Relaxed structures: P-3m1 HfS2(0001) on P31c Si3N4(10-10)

11 cells of HfS2(0001) on 3 of Si3N4(10-10), with [14-50] along [1-213]; the film is strained by +4.7% and −0.8% in the plane and −1.0% along its normal. The learned potential PET-MAD placed the film on the substrate, for up to three pairs of terminations. DFT then relaxed up to 6 Å on each side of the interface, with the rest of the substrate held and the rest of the film rigid, and the same atoms of each slab alone.

The interface (44 Hf, 144 N, 88 S and 108 Si atoms), relaxed in r2SCAN+rVV10:
384
Lattice="5.6136 7.7442 0 -11.2272 7.7442 0 0 0 56" pbc="T T F"
Si -0.043 0.753 7.252
Si -5.657 8.497 7.252
Si -0.043 8.497 7.252
N -9.63 8.797 7.394
N -4.016 8.797 7.394
N 1.598 8.797 7.394
N -3.425 3.832 7.529
N 2.188 3.832 7.529
N -3.425 11.576 7.529
N -1.338 1.631 7.724
N -5.534 6.882 7.743
N 0.08 6.882 7.743
N -6.952 9.376 7.724
N -1.338 9.376 7.724
N -5.534 14.626 7.743
Si -2.974 2.337 7.876
Si -8.588 10.081 7.876
Si -2.974 10.081 7.876
N -8.276 6.314 8.1
N -2.663 6.314 8.1
N 2.951 6.314 8.1
Si -9.547 7.311 8.354
Si -3.933 7.311 8.354
Si 1.681 7.311 8.354
Si -2.955 4.718 8.844
Si 2.659 4.718 8.844
Si -2.955 12.462 8.844
Si -6.773 6.425 8.863
Si -1.159 6.425 8.863
Si 4.455 6.425 8.863
Si -1.208 1.581 9.542
N -6.881 4.861 9.539
N -1.267 4.861 9.539
Si -6.821 9.325 9.542
Si -1.208 9.325 9.542
N -6.881 12.605 9.539
N -2.721 2.305 9.693
N -8.334 10.049 9.693
N -2.721 10.049 9.693
N 0.167 2.429 10.031
N -9.642 7.73 10.024
N -6.766 7.704 10.037
N -4.028 7.73 10.024
N -1.152 7.704 10.037
N 1.585 7.73 10.024
N 4.462 7.704 10.037
N -5.447 10.174 10.031
N 0.167 10.174 10.031
N -4.146 4.974 10.157
N 1.467 4.974 10.157
N -4.146 12.718 10.157
Si -5.645 4.106 10.469
Si -0.031 4.106 10.469
Si -5.645 11.85 10.469
Si -9.627 9.355 10.555
Si -4.014 9.355 10.555
Si 1.6 9.356 10.555
Si -3.997 6.413 11.107
Si 1.617 6.413 11.107
Si -3.997 14.157 11.107
Si -6.785 7.4 11.71
Si -1.172 7.4 11.71
Si 4.442 7.4 11.71
N -8.209 6.502 12.106
N -5.39 6.506 12.129
N -2.595 6.502 12.106
N 0.223 6.506 12.129
N 3.018 6.502 12.106
N -5.39 14.25 12.129
N -0.316 3.872 12.201
N -5.929 11.616 12.201
N -0.316 11.616 12.201
N -9.697 9.431 12.276
N -4.083 9.431 12.276
N 1.53 9.431 12.276
N -1.277 1.158 12.581
N -6.89 8.902 12.581
N -1.277 8.902 12.581
Si -0.001 2.301 12.852
Si -5.615 10.045 12.852
Si -0.001 10.045 12.852
Si -5.615 5.221 13.236
Si -0.001 5.221 13.236
Si -5.615 12.966 13.236
Si -8.422 9.093 13.401
Si -2.808 9.093 13.401
Si 2.806 9.093 13.401
Si -8.422 6.173 13.785
Si -2.808 6.173 13.785
Si 2.806 6.173 13.785
N -4.083 5.03 14.056
N 1.53 5.03 14.056
N -4.083 12.774 14.056
N -6.89 5.559 14.361
N -1.277 5.559 14.361
N -8.736 7.744 14.436
N -3.123 7.744 14.436
N 2.491 7.744 14.436
N -6.89 13.303 14.361
N 0.218 2.664 14.538
N -5.396 10.409 14.538
N 0.218 10.409 14.538
N -2.589 2.628 14.559
N -8.203 10.372 14.559
N -2.589 10.372 14.559
Si -3.973 3.558 14.972
Si 1.64 3.558 14.972
Si -3.973 11.303 14.972
Si -1.166 2.557 15.55
Si -6.78 10.301 15.55
Si -1.166 10.301 15.55
Si -6.78 5.501 16.094
Si -1.166 5.501 16.094
Si -8.422 7.966 16.122
Si -2.808 7.966 16.122
Si 2.806 7.966 16.122
Si -6.78 13.245 16.094
N -1.277 1.028 16.367
N -6.89 8.772 16.367
N -1.277 8.772 16.367
N -3.97 3.872 16.672
N -1.163 3.872 16.672
N 1.644 3.872 16.672
N -8.203 6.324 16.651
N -5.396 6.324 16.693
N -2.589 6.324 16.651
N 0.218 6.324 16.693
N 3.025 6.324 16.651
N -6.777 11.616 16.672
N -3.97 11.616 16.672
N -1.163 11.616 16.672
N -5.396 14.068 16.693
N -9.697 8.772 16.977
N -4.083 8.772 16.977
N 1.53 8.772 16.977
Si -0.001 0.222 17.221
Si -3.973 5.501 17.25
Si 1.64 5.501 17.25
Si -5.615 7.966 17.221
Si -0.001 7.966 17.221
Si -3.973 13.245 17.25
Si 1.64 2.557 17.793
Si -3.973 10.301 17.793
Si 1.64 10.301 17.793
Si -1.166 3.558 18.371
Si -6.78 11.303 18.371
Si -1.166 11.303 18.371
N 0.218 2.628 18.785
N -2.589 2.664 18.806
N -8.203 10.409 18.806
N -5.396 10.372 18.785
N -2.589 10.409 18.806
N 0.218 10.372 18.785
N -5.929 7.744 18.907
N -0.316 7.744 18.907
N 5.298 7.744 18.907
N -4.083 5.559 18.983
N 1.53 5.559 18.983
N -4.083 13.303 18.983
N -6.89 5.03 19.288
N -1.277 5.03 19.288
N -6.89 12.774 19.288
Si -5.615 6.173 19.558
Si -0.001 6.173 19.558
Si -5.615 13.917 19.558
Si -0.001 1.349 19.942
Si -5.615 9.093 19.942
Si -0.001 9.093 19.942
Si -2.808 5.221 20.108
Si 2.806 5.221 20.108
Si -2.808 12.966 20.108
Si -2.808 2.301 20.492
Si -8.422 10.045 20.492
Si -2.808 10.045 20.492
N -9.697 8.902 20.762
N -4.083 8.902 20.762
N 1.53 8.902 20.762
N -1.263 1.718 21.057
N -6.862 9.462 21.078
N -1.25 9.474 21.082
N -3.102 3.884 21.175
N 2.509 3.886 21.171
N -8.188 6.506 21.224
N -5.407 6.51 21.245
N -2.585 6.515 21.214
N 0.212 6.514 21.242
N 3.029 6.506 21.223
N -3.104 11.627 21.18
N -5.395 14.242 21.233
Si -9.586 7.396 21.635
Si -3.981 7.407 21.646
Si 1.638 7.41 21.658
Si -1.195 6.429 22.237
Si 4.432 6.41 22.231
Si -6.802 6.416 22.263
Si -1.203 1.636 22.778
Si -6.789 9.375 22.813
Si -1.192 9.38 22.815
Si -2.841 4.112 22.899
Si 2.793 4.123 22.892
Si -2.838 11.851 22.907
N -6.955 4.972 23.225
N -1.345 4.996 23.205
N -6.936 12.726 23.213
N -2.631 2.445 23.332
N -9.57 7.711 23.301
N -6.845 7.74 23.349
N -3.962 7.702 23.319
N -1.221 7.746 23.318
N 1.668 7.72 23.335
N 4.398 7.742 23.283
N -8.219 10.199 23.303
N -2.629 10.183 23.349
N 0.115 2.355 23.585
N -5.494 10.046 23.715
N 0.099 10.034 23.733
N -4.093 4.858 23.822
N 1.565 4.902 23.83
Si -9.588 9.344 23.782
N -4.057 12.635 23.841
Si -3.965 9.305 23.901
Si 1.644 9.329 23.904
Si -5.76 4.704 24.524
Si -0.119 4.758 24.471
Si -3.983 6.43 24.498
Si 1.668 6.473 24.542
Si -5.73 12.466 24.512
Si -3.969 14.218 24.521
Si -6.796 7.349 25.044
Si -1.168 7.325 24.992
Si 4.46 7.345 24.953
N -5.499 14.074 25.244
N -5.509 6.316 25.264
N 0.132 6.334 25.26
Si -0.109 2.322 25.382
N -9.724 9.421 25.522
Si -5.738 10.03 25.525
Si -0.155 10.006 25.534
N -2.719 6.809 25.581
N -8.39 6.944 25.672
N 2.906 6.919 25.652
N -4.127 9.285 25.683
N 1.509 9.357 25.697
N -1.19 1.101 25.8
N -0.556 3.83 25.797
N -0.561 11.547 25.878
N -6.138 11.57 25.867
N -6.868 8.828 25.983
N -1.274 8.771 25.992
Si -2.904 8.345 26.341
Si 2.836 8.525 26.305
Si -8.528 8.571 26.288
S -0.818 4.492 28.387
S -9.249 9.191 28.4
S -4.848 13.569 28.426
S -4.429 3.784 28.471
S 2.748 5.228 28.474
S -6.89 6.6 28.546
S -3.319 7.519 28.47
S 3.563 8.69 28.475
S 0.265 8.016 28.562
S -5.806 10.044 28.645
S -2.313 10.802 28.573
Hf 1.172 3.831 29.785
Hf -1.275 6.547 29.824
Hf -10.918 7.829 29.84
Hf -6.474 12.173 29.79
Hf -2.388 3.176 29.851
Hf -4.935 5.815 29.869
Hf -2.848 12.887 29.875
Hf -0.281 10.087 29.985
Hf 2.198 7.263 30.056
Hf -7.297 8.637 30.073
Hf -3.822 9.503 30.142
S -0.304 2.237 31.075
S -8.039 10.78 31.235
S -6.419 4.474 31.337
S -2.873 5.214 31.253
S 0.664 5.76 31.324
S 4.319 6.543 31.262
S -9.02 7.247 31.332
S -5.32 7.887 31.404
S -1.787 8.609 31.374
S 1.775 9.414 31.365
S -4.424 11.587 31.375
S -4.428 3.685 34.326
S -0.855 4.389 34.326
S 2.717 5.093 34.326
S -6.979 6.501 34.326
S -3.407 7.205 34.326
S 0.165 7.909 34.326
S 3.738 8.613 34.326
S -9.531 9.317 34.326
S -5.959 10.021 34.326
S -2.386 10.725 34.326
S -4.938 13.541 34.326
Hf -2.401 2.966 35.731
Hf 1.171 3.67 35.731
Hf -4.953 5.782 35.731
Hf -1.38 6.486 35.731
Hf 2.192 7.19 35.731
Hf -11.076 7.894 35.731
Hf -7.504 8.598 35.731
Hf -3.932 9.302 35.731
Hf -0.36 10.007 35.731
Hf -6.484 12.118 35.731
Hf -2.911 12.823 35.731
S -0.376 2.246 37.134
S -2.927 5.062 37.134
S 0.645 5.766 37.134
S 4.217 6.47 37.134
S -9.051 7.174 37.134
S -5.479 7.878 37.134
S -1.906 8.582 37.134
S 1.666 9.286 37.134
S -8.03 10.694 37.134
S -4.458 11.398 37.134
S -0.886 12.102 37.134
S -4.428 3.685 40.152
S -0.855 4.389 40.152
S 2.717 5.093 40.152
S -6.979 6.501 40.152
S -3.407 7.205 40.152
S 0.165 7.909 40.152
S 3.738 8.613 40.152
S -9.531 9.317 40.152
S -5.959 10.021 40.152
S -2.386 10.725 40.152
S -4.938 13.541 40.152
Hf -2.401 2.966 41.556
Hf 1.171 3.67 41.556
Hf -4.953 5.782 41.556
Hf -1.38 6.486 41.556
Hf 2.192 7.19 41.556
Hf -11.076 7.894 41.556
Hf -7.504 8.598 41.556
Hf -3.932 9.302 41.556
Hf -0.36 10.007 41.556
Hf -6.484 12.118 41.556
Hf -2.911 12.823 41.556
S -0.376 2.246 42.959
S -2.927 5.062 42.959
S 0.645 5.766 42.959
S 4.217 6.47 42.959
S -9.051 7.174 42.959
S -5.479 7.878 42.959
S -1.906 8.582 42.959
S 1.666 9.286 42.959
S -8.03 10.694 42.959
S -4.458 11.398 42.959
S -0.886 12.102 42.959
S -4.483 3.622 45.97
S -0.91 4.326 45.97
S 2.662 5.03 45.97
S -7.034 6.438 45.97
S -3.462 7.142 45.97
S 0.11 7.846 45.97
S 3.683 8.55 45.97
S -9.586 9.254 45.97
S -6.014 9.958 45.97
S -2.441 10.662 45.97
S -4.993 13.478 45.97
Hf -2.457 2.897 47.371
Hf 1.115 3.601 47.371
Hf -5.009 5.713 47.371
Hf -1.437 6.417 47.371
Hf 2.136 7.121 47.371
Hf -11.133 7.825 47.371
Hf -7.561 8.529 47.371
Hf -3.988 9.233 47.371
Hf -0.416 9.937 47.371
Hf -6.54 12.049 47.371
Hf -2.968 12.753 47.371
S -0.43 2.179 48.774
S -2.982 4.995 48.774
S 0.591 5.699 48.774
S 4.163 6.403 48.774
S -9.106 7.107 48.774
S -5.533 7.811 48.774
S -1.961 8.515 48.774
S 1.611 9.219 48.774
S -8.085 10.627 48.774
S -4.513 11.331 48.774
S -0.94 12.035 48.774

The strained slab of P-3m1 HfS2(0001) alone (44 Hf and 88 S atoms), relaxed in r2SCAN+rVV10:
132
Lattice="5.6136 7.7442 0 -11.2272 7.7442 0 0 0 33.6" pbc="T T F"
S -4.353 3.771 6.675
S -0.779 4.477 6.678
S 2.791 5.178 6.677
S -6.905 6.588 6.678
S -3.332 7.291 6.677
S 0.241 7.994 6.677
S 3.813 8.699 6.676
S -9.455 9.404 6.678
S -5.884 10.107 6.677
S -2.312 10.811 6.678
S -4.864 13.627 6.676
Hf -2.324 3.044 8.075
Hf 1.242 3.751 8.082
Hf -4.88 5.86 8.079
Hf -1.311 6.568 8.084
Hf 2.265 7.269 8.079
Hf -11.001 7.971 8.078
Hf -7.434 8.679 8.081
Hf -3.861 9.381 8.081
Hf -0.284 10.084 8.077
Hf -6.412 12.198 8.08
Hf -2.836 12.898 8.079
S -0.304 2.328 9.48
S -6.426 4.438 9.481
S -2.855 5.144 9.481
S 0.718 5.849 9.482
S 4.292 6.552 9.481
S -8.98 7.255 9.48
S -5.406 7.959 9.48
S -1.832 8.663 9.481
S 1.74 9.367 9.479
S -7.958 10.776 9.482
S -4.384 11.479 9.481
S -4.425 3.699 12.478
S -0.853 4.403 12.478
S 2.719 5.107 12.478
S -6.977 6.515 12.478
S -3.404 7.219 12.478
S 0.168 7.923 12.478
S 3.74 8.627 12.478
S -9.528 9.331 12.478
S -5.956 10.035 12.478
S -2.384 10.739 12.478
S -4.936 13.555 12.478
Hf -2.398 2.981 13.882
Hf 1.174 3.685 13.882
Hf -4.95 5.797 13.882
Hf -1.378 6.501 13.882
Hf 2.194 7.205 13.882
Hf -11.074 7.909 13.882
Hf -7.502 8.613 13.882
Hf -3.929 9.317 13.882
Hf -0.357 10.021 13.882
Hf -6.481 12.133 13.882
Hf -2.909 12.837 13.882
S -0.373 2.26 15.285
S -2.925 5.076 15.285
S 0.647 5.78 15.285
S 4.22 6.484 15.285
S -9.049 7.188 15.285
S -5.476 7.892 15.285
S -1.904 8.596 15.285
S 1.668 9.3 15.285
S -8.028 10.708 15.285
S -4.456 11.412 15.285
S -0.884 12.116 15.285
S -4.425 3.699 18.303
S -0.853 4.403 18.303
S 2.719 5.107 18.303
S -6.977 6.515 18.303
S -3.404 7.219 18.303
S 0.168 7.923 18.303
S 3.74 8.627 18.303
S -9.528 9.331 18.303
S -5.956 10.035 18.303
S -2.384 10.739 18.303
S -4.936 13.555 18.303
Hf -2.398 2.981 19.707
Hf 1.174 3.685 19.707
Hf -4.95 5.797 19.707
Hf -1.378 6.501 19.707
Hf 2.194 7.205 19.707
Hf -11.074 7.909 19.707
Hf -7.502 8.613 19.707
Hf -3.929 9.317 19.707
Hf -0.357 10.021 19.707
Hf -6.481 12.133 19.707
Hf -2.909 12.837 19.707
S -0.373 2.26 21.11
S -2.925 5.076 21.11
S 0.647 5.78 21.11
S 4.22 6.484 21.11
S -9.049 7.188 21.11
S -5.476 7.892 21.11
S -1.904 8.596 21.11
S 1.668 9.3 21.11
S -8.028 10.708 21.11
S -4.456 11.412 21.11
S -0.884 12.116 21.11
S -4.48 3.636 24.121
S -0.908 4.34 24.121
S 2.664 5.044 24.121
S -7.032 6.452 24.121
S -3.459 7.156 24.121
S 0.113 7.86 24.121
S 3.685 8.564 24.121
S -9.584 9.268 24.121
S -6.011 9.972 24.121
S -2.439 10.676 24.121
S -4.99 13.492 24.121
Hf -2.455 2.911 25.523
Hf 1.117 3.615 25.523
Hf -5.007 5.727 25.523
Hf -1.434 6.431 25.523
Hf 2.138 7.135 25.523
Hf -11.131 7.839 25.523
Hf -7.558 8.543 25.523
Hf -3.986 9.247 25.523
Hf -0.414 9.951 25.523
Hf -6.538 12.063 25.523
Hf -2.965 12.767 25.523
S -0.428 2.193 26.925
S -2.979 5.01 26.925
S 0.593 5.714 26.925
S 4.165 6.418 26.925
S -9.103 7.122 26.925
S -5.531 7.826 26.925
S -1.958 8.53 26.925
S 1.614 9.234 26.925
S -8.082 10.642 26.925
S -4.51 11.346 26.925
S -0.938 12.05 26.925

The interface (44 Hf, 144 N, 88 S and 108 Si atoms), relaxed in r2SCAN+rVV10:
384
Lattice="5.6136 7.7442 0 -11.2272 7.7442 0 0 0 57.6" pbc="T T F"
N -4.771 6.242 7.048
N 0.843 6.242 7.048
N -4.771 13.986 7.048
N -9.709 9.035 7.231
N -4.096 9.035 7.231
N 1.518 9.035 7.231
N -2.829 3.973 7.629
N 2.784 3.973 7.629
N -2.829 11.717 7.629
Si -10.549 7.752 7.739
Si -4.936 7.752 7.739
Si 0.678 7.752 7.739
Si -3.775 5.329 7.931
Si 1.839 5.329 7.931
Si -3.774 13.073 7.931
Si 1.753 2.566 8.24
Si -3.86 10.31 8.24
Si 1.753 10.31 8.24
Si -1.454 3.574 8.898
Si -7.068 11.318 8.898
Si -1.454 11.318 8.898
N 0.137 2.799 9.135
N -5.476 10.543 9.135
N 0.137 10.543 9.135
N -5.782 7.744 9.281
N -0.168 7.744 9.281
N 5.445 7.744 9.281
N -2.599 2.407 9.438
N -8.212 10.151 9.438
N -2.599 10.151 9.438
N -4.07 5.553 9.604
N 1.544 5.553 9.604
N -4.07 13.297 9.604
N -6.954 5.07 9.803
N -1.34 5.07 9.803
N -6.954 12.814 9.803
Si -5.631 6.179 10.058
Si -0.017 6.179 10.058
Si -5.631 13.924 10.058
Si -0.034 1.431 10.326
Si -5.647 9.175 10.326
Si -0.034 9.175 10.326
Si -2.817 5.232 10.721
Si 2.796 5.232 10.721
Si -2.817 12.976 10.721
Si -2.828 2.238 11.088
Si -8.442 9.982 11.088
Si -2.828 9.982 11.088
N -9.785 8.925 11.3
N -4.171 8.925 11.3
N 1.443 8.925 11.3
N -1.266 1.651 11.587
N -6.88 9.395 11.587
N -1.266 9.395 11.587
N -3.12 3.848 11.691
N 2.494 3.848 11.691
N -5.433 6.541 11.746
N 0.181 6.541 11.746
N -3.12 11.592 11.691
N -5.433 14.285 11.746
N -8.233 6.516 11.84
N -2.62 6.516 11.84
N 2.994 6.516 11.84
Si -9.64 7.454 12.202
Si -4.027 7.454 12.202
Si 1.587 7.454 12.202
Si -6.78 6.429 12.788
Si -1.166 6.429 12.788
Si 4.447 6.429 12.788
Si -1.166 1.629 13.331
Si -6.78 9.373 13.331
Si -1.166 9.373 13.331
Si -2.808 4.094 13.359
Si 2.806 4.094 13.359
Si -2.808 11.838 13.359
N -6.89 4.9 13.604
N -1.277 4.9 13.604
N -6.89 12.644 13.604
N -2.589 2.452 13.888
N 0.218 2.452 13.93
N -9.584 7.744 13.909
N -6.777 7.744 13.909
N -3.97 7.744 13.909
N -1.163 7.744 13.909
N 1.644 7.744 13.909
N 4.45 7.744 13.909
N -8.203 10.196 13.888
N -5.396 10.196 13.93
N -2.589 10.196 13.888
N 0.218 10.196 13.93
N -4.083 4.9 14.214
N 1.53 4.9 14.214
N -4.083 12.644 14.214
Si -5.615 4.094 14.458
Si -0.001 4.094 14.458
Si -9.587 9.373 14.487
Si -3.973 9.373 14.487
Si 1.64 9.373 14.487
Si -5.615 11.838 14.458
Si -3.973 6.429 15.03
Si 1.64 6.429 15.03
Si -3.973 14.173 15.03
Si -6.78 7.431 15.608
Si -1.166 7.431 15.608
Si 4.447 7.431 15.608
N -8.203 6.536 16.043
N -5.396 6.5 16.022
N -2.589 6.536 16.043
N 0.218 6.5 16.022
N 3.024 6.536 16.043
N -5.396 14.244 16.022
N -0.316 3.872 16.144
N -5.929 11.616 16.144
N -0.316 11.616 16.144
N -9.697 9.431 16.22
N -4.083 9.431 16.22
N 1.53 9.431 16.22
N -1.277 1.158 16.525
N -6.89 8.902 16.525
N -1.277 8.902 16.525
Si -0.001 2.301 16.795
Si -5.615 10.045 16.795
Si -0.001 10.045 16.795
Si -5.615 5.221 17.179
Si -0.001 5.221 17.179
Si -5.615 12.966 17.179
Si -8.422 9.093 17.345
Si -2.808 9.093 17.345
Si 2.806 9.093 17.345
Si -8.422 6.173 17.729
Si -2.808 6.173 17.729
Si 2.806 6.173 17.729
N -4.083 5.03 18
N 1.53 5.03 18
N -4.083 12.774 18
N -6.89 5.559 18.305
N -1.277 5.559 18.305
N -6.89 13.303 18.305
N -8.736 7.744 18.38
N -3.123 7.744 18.38
N 2.491 7.744 18.38
N -2.589 2.628 18.503
N 0.218 2.664 18.482
N -8.203 10.372 18.503
N -5.396 10.409 18.482
N -2.589 10.372 18.503
N 0.218 10.409 18.482
Si -3.973 3.558 18.916
Si 1.64 3.558 18.916
Si -3.973 11.303 18.916
Si -1.166 2.557 19.494
Si -6.78 10.301 19.494
Si -1.166 10.301 19.494
Si -6.78 5.501 20.037
Si -1.166 5.501 20.037
Si -6.78 13.245 20.037
Si -8.422 7.966 20.066
Si -2.808 7.966 20.066
Si 2.806 7.966 20.066
N -1.277 1.028 20.31
N -6.89 8.772 20.31
N -1.277 8.772 20.31
N -3.97 3.872 20.616
N -1.163 3.872 20.616
N 1.644 3.872 20.616
N -8.203 6.324 20.595
N -5.396 6.324 20.637
N -2.589 6.324 20.595
N 0.218 6.324 20.637
N 3.025 6.324 20.595
N -6.777 11.616 20.616
N -3.97 11.616 20.616
N -1.163 11.616 20.616
N -5.396 14.068 20.637
N -9.697 8.772 20.921
N -4.083 8.772 20.921
N 1.53 8.772 20.921
Si -0.001 0.222 21.165
Si -3.973 5.501 21.194
Si 1.64 5.501 21.194
Si -5.615 7.966 21.165
Si -0.001 7.966 21.165
Si -3.973 13.245 21.194
Si 1.608 2.566 21.731
Si -4.003 10.31 21.731
Si 1.609 10.31 21.733
Si -1.243 3.581 22.325
Si -6.856 11.325 22.323
Si -1.243 11.325 22.324
N 0.164 2.643 22.69
N -5.448 10.387 22.687
N 0.165 10.388 22.69
N -2.653 2.674 22.783
N -5.918 7.715 22.834
N -0.306 7.719 22.836
N 5.306 7.721 22.835
N -8.265 10.416 22.775
N -2.652 10.417 22.779
N -4.081 5.518 22.94
N 1.531 5.521 22.94
N -4.082 13.264 22.939
N -6.99 5.053 23.229
N -1.376 5.053 23.232
N -6.989 12.798 23.23
Si -5.644 6.106 23.441
Si -0.032 6.11 23.443
Si -5.644 13.855 23.438
Si -0.027 1.357 23.813
Si -5.637 9.098 23.805
Si -0.026 9.101 23.812
Si -2.854 5.303 24.203
Si 2.759 5.306 24.198
Si -2.854 13.05 24.2
Si -2.841 2.311 24.471
Si -8.454 10.051 24.46
Si -2.84 10.053 24.466
N -9.777 8.952 24.742
N -4.164 8.951 24.741
N 1.449 8.952 24.745
N -1.285 1.673 24.928
N -6.898 9.412 24.912
N -1.285 9.417 24.926
N -5.414 6.266 25.094
N 0.197 6.274 25.096
N -5.413 14.024 25.088
N 2.631 3.871 25.243
N -2.981 3.875 25.257
N -2.982 11.619 25.251
N -8.301 6.67 25.396
N -2.689 6.669 25.396
N 2.924 6.669 25.398
Si -4.278 7.446 25.643
Si 1.333 7.45 25.648
Si -9.891 7.451 25.646
Si -6.683 6.439 26.284
Si -1.071 6.441 26.288
Si 4.548 6.444 26.276
Si -0.976 1.461 26.602
Si -6.573 9.202 26.579
Si -0.98 9.2 26.6
Si -2.143 3.896 26.8
Si -7.734 11.632 26.764
Si -2.139 11.638 26.787
N -0.035 0.1 26.895
N -5.641 7.843 26.886
N -0.035 7.844 26.897
N -6.945 5.187 27.319
N -1.33 5.188 27.321
N -6.915 12.916 27.289
N -1.962 2.389 27.48
N -7.556 10.133 27.451
N -1.967 10.132 27.472
S -1.992 7.898 30.242
S -0.435 1.551 30.326
S -3.014 4.377 30.266
S 0.594 5.067 30.285
S 4.121 5.797 30.347
S -9.142 6.517 30.3
S -5.574 7.212 30.291
S 1.607 8.608 30.272
S -4.561 10.723 30.271
S -0.955 11.435 30.301
S -8.13 10.024 30.386
Hf -0.982 3.662 31.684
Hf -7.105 5.769 31.696
Hf -3.539 6.478 31.669
Hf 0.039 7.175 31.651
Hf 3.613 7.887 31.728
Hf -6.088 9.293 31.725
Hf -2.512 9.999 31.661
Hf 1.055 10.699 31.694
Hf -5.07 12.821 31.701
Hf 2.59 4.372 31.768
Hf -9.658 8.594 31.768
S -2.535 2.254 33.106
S 1.012 2.958 33.147
S -5.067 5.058 33.095
S -1.511 5.765 33.071
S 2.033 6.487 33.124
S -7.615 7.849 33.133
S -4.038 8.572 33.09
S -0.495 9.26 33.072
S -6.587 11.392 33.136
S -3.037 12.08 33.09
S -5.594 14.899 33.144
S -0.529 1.49 36.126
S -3.081 4.306 36.126
S 0.492 5.01 36.126
S 4.064 5.714 36.126
S -9.205 6.418 36.126
S -5.632 7.122 36.126
S -2.06 7.826 36.126
S 1.512 8.53 36.126
S -8.184 9.938 36.126
S -4.612 10.642 36.126
S -1.039 11.346 36.126
Hf -1.054 3.588 37.531
Hf 2.518 4.292 37.531
Hf -7.178 5.699 37.531
Hf -3.606 6.404 37.531
Hf -0.033 7.108 37.531
Hf 3.539 7.812 37.531
Hf -9.73 8.516 37.531
Hf -6.157 9.22 37.531
Hf -2.585 9.924 37.531
Hf 0.987 10.628 37.531
Hf -5.137 12.74 37.531
S -2.601 2.163 38.934
S 0.971 2.867 38.934
S -5.153 4.979 38.934
S -1.58 5.683 38.934
S 1.992 6.387 38.934
S -7.704 7.795 38.934
S -4.132 8.499 38.934
S -0.56 9.203 38.934
S -6.684 11.315 38.934
S -3.111 12.019 38.934
S -5.663 14.835 38.934
S -0.529 1.49 41.952
S -3.081 4.306 41.952
S 0.492 5.01 41.952
S 4.064 5.714 41.952
S -9.205 6.418 41.952
S -5.632 7.122 41.952
S -2.06 7.826 41.952
S 1.512 8.53 41.952
S -8.184 9.938 41.952
S -4.612 10.642 41.952
S -1.039 11.346 41.952
Hf -1.054 3.588 43.356
Hf 2.518 4.292 43.356
Hf -7.178 5.699 43.356
Hf -3.606 6.404 43.356
Hf -0.033 7.108 43.356
Hf 3.539 7.812 43.356
Hf -9.73 8.516 43.356
Hf -6.157 9.22 43.356
Hf -2.585 9.924 43.356
Hf 0.987 10.628 43.356
Hf -5.137 12.74 43.356
S -2.601 2.163 44.759
S 0.971 2.867 44.759
S -5.153 4.979 44.759
S -1.58 5.683 44.759
S 1.992 6.387 44.759
S -7.704 7.795 44.759
S -4.132 8.499 44.759
S -0.56 9.203 44.759
S -6.684 11.315 44.759
S -3.111 12.019 44.759
S -5.663 14.835 44.759
S -0.584 1.427 47.77
S -3.136 4.243 47.77
S 0.436 4.947 47.77
S 4.009 5.651 47.77
S -5.687 7.059 47.77
S -2.115 7.763 47.77
S 1.457 8.467 47.77
S -8.239 9.875 47.77
S -4.667 10.579 47.77
S -1.094 11.283 47.77
S -3.646 14.099 47.77
Hf -1.111 3.518 49.172
Hf 2.462 4.222 49.172
Hf -7.234 5.63 49.172
Hf -3.662 6.334 49.172
Hf -0.09 7.038 49.172
Hf 3.482 7.742 49.172
Hf -9.786 8.446 49.172
Hf -6.214 9.15 49.172
Hf -2.642 9.854 49.172
Hf 0.931 10.558 49.172
Hf -5.193 12.67 49.172
S -2.655 2.096 50.574
S 0.917 2.8 50.574
S -5.207 4.912 50.574
S -1.635 5.616 50.574
S 1.938 6.32 50.574
S -7.759 7.729 50.574
S -4.186 8.432 50.574
S -0.614 9.136 50.574
S -6.738 11.248 50.574
S -3.166 11.953 50.574
S -5.717 14.769 50.574
